Relaxed surfaces of MgS4Na6O16 (P1)

Miller indices refer to the conventional cell with roughly a = 5.8 Å, b = 5.6 Å, c = 12.0 Å, alpha = 90.4°, beta = 87.3°, gamma = 120.7°. A slab's termination, or an adsorbate's site, needn't be the most stable one. Unless it was free, the lattice is the bulk crystal's, which may come from another functional.

A (2-12) slab (4 Mg, 24 Na, 64 O and 16 S atoms), relaxed in r2SCAN+rVV10 with the first 45 atoms held:
108
Lattice="9.5525 0 0 0.1826 13.0524 0 0 0 25.142" pbc="T T F"
O 5.732 2.462 10.624
O 5.561 8.842 10.823
O 1.687 5.377 10.873
O 1.444 12.256 10.917
Na 8.925 6.756 11.133
Na 5.454 6.514 11.224
S 2.445 6.62 11.235
S 4.726 9.996 11.231
S 2.231 0.247 11.315
Na 5.207 0.286 11.323
Na 8.716 0.325 11.279
S 4.967 3.544 11.295
Na 1.682 9.959 11.258
Na 7.733 9.98 11.27
Mg 1.862 3.409 11.449
O 1.458 7.661 11.608
O 5.64 11.082 11.659
O 1.417 1.419 11.788
O 3.82 2.929 12.033
O 5.847 4.266 12.233
O 3.344 6.348 12.361
O 3.829 9.638 12.354
O 3.258 12.857 12.443
O 7.956 8.21 12.699
O 8.621 11.579 12.744
O 7.833 1.769 12.831
O 9.177 5.625 12.964
O 0.924 3.613 13.268
O 6.432 6.529 13.518
O 0.753 9.994 13.468
O 6.006 0.355 13.561
Na 4.117 7.908 13.777
Na 3.908 1.477 13.923
S 0.159 4.695 13.94
Na 0.646 7.666 13.868
S 7.189 7.772 13.88
Na 2.925 11.132 13.914
Na 6.427 11.111 13.903
S 9.471 11.148 13.875
Na 0.399 1.438 13.968
S 6.976 1.398 13.96
Mg 6.606 4.56 14.094
O 6.203 8.812 14.252
O 0.832 12.233 14.303
O 6.161 2.571 14.433
O 7.808 5.889 7.352
O 8.839 9.21 7.426
O 8.05 12.549 7.412
O 9.016 3.104 7.785
O 6.217 4.213 8.169
O 6.145 11.239 8.234
O 0.871 1.159 8.328
O 0.868 7.568 8.349
S 6.894 5.546 8.425
Na 6.734 8.855 8.404
Na 0.189 5.311 8.458
Na 3.948 5.326 8.451
O 5.816 6.577 8.548
S 7.135 12.308 8.51
S 9.614 8.792 8.584
Na 0.426 12.047 8.573
Na 2.953 8.743 8.745
Na 4.22 12.347 8.694
O 6.147 0.527 8.795
S 0.172 2.332 8.822
Mg 6.903 2.481 8.968
O 1.031 9.876 8.985
O 1.121 3.252 9.53
O 7.612 5.437 9.727
O 8.682 8.566 9.736
O 8.638 1.937 9.796
O 7.887 11.961 9.753
O 3.237 7.03 10.053
O 3.874 10.429 10.086
O 3.11 0.632 10.203
O 4.421 4.477 10.327
O 8.566 4.101 14.69
O 1.047 5.446 14.838
O 8.104 7.492 14.995
O 8.578 10.772 15.013
O 7.843 0.989 15.094
O 4.003 6.258 15.394
O 3.081 9.214 15.378
O 3.887 12.674 15.403
O 2.886 2.859 15.532
O 5.835 4.735 15.947
O 5.722 11.241 16.113
O 0.943 1.608 16.319
Mg 2.254 5.61 16.373
O 1.516 7.619 16.367
Na 8.994 8.894 16.42
Na 7.65 12.364 16.437
S 4.928 5.808 16.485
Na 8.656 2.924 16.558
S 2.328 8.887 16.628
Na 5.174 9.067 16.568
S 4.788 12.344 16.553
S 2.016 2.585 16.707
Na 1.924 12.346 16.688
Na 4.844 2.693 16.825
O 5.465 0.459 16.875
O 1.35 9.973 16.886
O 5.717 6.895 17.023
O 1.314 3.874 17.067
O 4.012 5.162 17.468
O 3.242 8.658 17.728
O 3.982 11.896 17.678
O 2.797 2.07 17.818

A (2-12) slab (6 Mg, 36 Na, 96 O and 24 S atoms), relaxed in r2SCAN+rVV10 with the first 62 atoms held:
162
Lattice="9.5525 0 0 0.1826 13.0524 0 0 0 30.4311" pbc="T T F"
O 5.847 4.266 12.233
O 3.344 6.348 12.361
O 3.829 9.638 12.354
O 3.258 12.857 12.443
O 7.956 8.21 12.699
O 8.621 11.579 12.744
O 7.833 1.769 12.831
O 9.177 5.625 12.964
O 0.924 3.613 13.268
O 6.432 6.529 13.518
O 0.753 9.994 13.468
O 6.006 0.355 13.561
Na 4.117 7.908 13.777
Na 3.908 1.477 13.923
S 0.159 4.695 13.94
Na 0.646 7.666 13.868
S 7.189 7.772 13.88
Na 2.925 11.132 13.914
Na 6.427 11.111 13.903
S 9.471 11.148 13.875
Na 0.399 1.438 13.968
S 6.976 1.398 13.96
Mg 6.606 4.56 14.094
O 6.203 8.812 14.252
O 0.832 12.233 14.303
O 6.161 2.571 14.433
O 8.564 4.08 14.678
O 1.039 5.418 14.878
O 8.089 7.499 15.005
O 8.573 10.79 14.998
O 7.82 0.956 15.087
O 3.148 9.362 15.344
O 3.813 12.731 15.389
O 3.025 2.921 15.476
O 4.369 6.777 15.608
O 5.669 4.765 15.913
O 5.497 11.146 16.113
O 1.198 1.507 16.206
O 1.624 7.68 16.163
Na 8.862 9.059 16.422
Na 5.391 8.817 16.513
S 2.381 8.924 16.524
Na 1.619 12.262 16.548
S 4.663 12.3 16.52
S 2.168 2.55 16.604
Na 5.144 2.59 16.613
Na 8.653 2.628 16.568
S 4.904 5.847 16.584
Na 7.669 12.283 16.559
Mg 1.798 5.712 16.738
O 5.394 0.332 16.948
O 1.395 9.964 16.897
O 1.353 3.722 17.077
O 3.756 5.232 17.323
O 5.783 6.569 17.522
O 3.281 8.651 17.65
O 3.765 11.941 17.643
O 3.012 2.108 17.732
O 8.375 0.83 18.034
O 7.893 10.513 17.988
O 7.77 4.072 18.121
O 9.114 7.928 18.253
O 7.753 5.829 7.313
O 8.8 9.161 7.395
O 8.069 12.535 7.43
O 8.86 3.039 7.875
O 6.155 4.186 8.184
O 6.173 11.231 8.276
O 0.835 1.169 8.361
Na 0.135 5.282 8.418
S 6.845 5.517 8.399
O 0.807 7.53 8.369
Na 6.684 8.843 8.372
Na 3.936 5.227 8.457
O 5.774 6.555 8.513
S 7.159 12.309 8.534
S 9.56 8.766 8.57
Na 0.449 12.042 8.581
Na 4.24 12.305 8.723
O 6.169 0.525 8.81
Na 2.886 8.673 8.783
S 0.114 2.312 8.885
Mg 6.92 2.482 9.005
O 0.98 9.85 8.963
O 1.065 3.284 9.517
O 7.571 5.433 9.701
O 8.616 8.566 9.716
O 7.917 11.98 9.779
O 8.641 1.903 9.909
O 3.238 6.919 10.02
O 3.827 10.38 10.061
O 3.171 0.643 10.202
O 4.346 4.417 10.375
O 5.723 2.453 10.662
O 5.538 8.826 10.785
O 1.634 5.369 10.93
O 1.5 12.253 10.857
Na 5.491 6.479 11.093
Na 8.911 6.751 11.079
S 2.444 6.589 11.228
S 4.703 9.975 11.2
Na 7.696 10.042 11.193
S 2.266 0.251 11.291
Na 5.315 0.287 11.303
S 4.944 3.514 11.348
Na 1.639 9.975 11.258
Na 8.793 0.262 11.361
Mg 1.852 3.414 11.437
O 1.498 7.687 11.545
O 5.606 11.084 11.594
O 1.436 1.424 11.741
O 3.822 2.895 12.111
O 0.842 5.889 18.525
O 6.377 8.832 18.842
O 0.694 12.305 18.773
O 6.03 2.618 18.973
Na 0.654 9.976 19.146
Na 4.115 10.133 19.117
Na 6.152 0.323 19.17
S 9.211 0.394 19.184
S 0.125 6.997 19.199
S 7.157 10.068 19.191
Na 2.661 0.329 19.271
Na 0.379 3.749 19.327
Na 3.878 3.767 19.317
S 6.932 3.75 19.281
Mg 6.569 6.857 19.355
O 6.174 11.095 19.614
O 0.546 1.483 19.66
O 6.057 4.9 19.669
O 8.54 6.422 19.983
O 1.057 7.729 20.07
O 8.105 9.776 20.274
O 8.483 13.049 20.299
O 7.819 3.461 20.443
O 3.596 1.899 20.715
O 3.966 8.511 20.695
O 3.037 11.457 20.672
O 2.829 5.15 20.874
O 5.824 7.02 21.246
O 5.454 0.493 21.411
Na 7.373 1.669 21.623
O 0.888 3.915 21.685
Mg 2.216 7.889 21.653
O 1.47 9.883 21.682
Na 8.938 11.188 21.719
S 4.903 8.079 21.785
S 4.521 1.593 21.854
Na 8.616 5.292 21.877
S 2.281 11.153 21.926
Na 5.131 11.364 21.888
Na 1.658 1.581 22.035
O 5.373 2.776 22.139
S 1.959 4.898 22.054
Na 4.783 5.021 22.203
O 1.305 12.246 22.164
O 5.675 9.183 22.316
O 1.257 6.198 22.38
O 3.995 7.426 22.772
O 3.738 1.16 23
O 3.193 10.944 23.032
O 2.739 4.414 23.178
